Relaxed crystal structures

Ca2HgSe3 (Cc), relaxed in r2SCAN+rVV10:
{"group": "Cc", "cell": {"a": 7.839, "b": 13.579, "c": 7.837, "beta": 109.22}, "sites": [["Ca", "4a", 0, 0.0817, 0], ["Ca", "4a", 0.0056, 0.2585, 0.5035], ["Hg", "4a", 0.0069, 0.4192, 0.0097], ["Se", "4a", 0.3835, 0.0736, 0.1457], ["Se", "4a", 0.3841, 0.2445, 0.6242], ["Se", "4a", 0.3687, 0.4117, 0.1196]]}
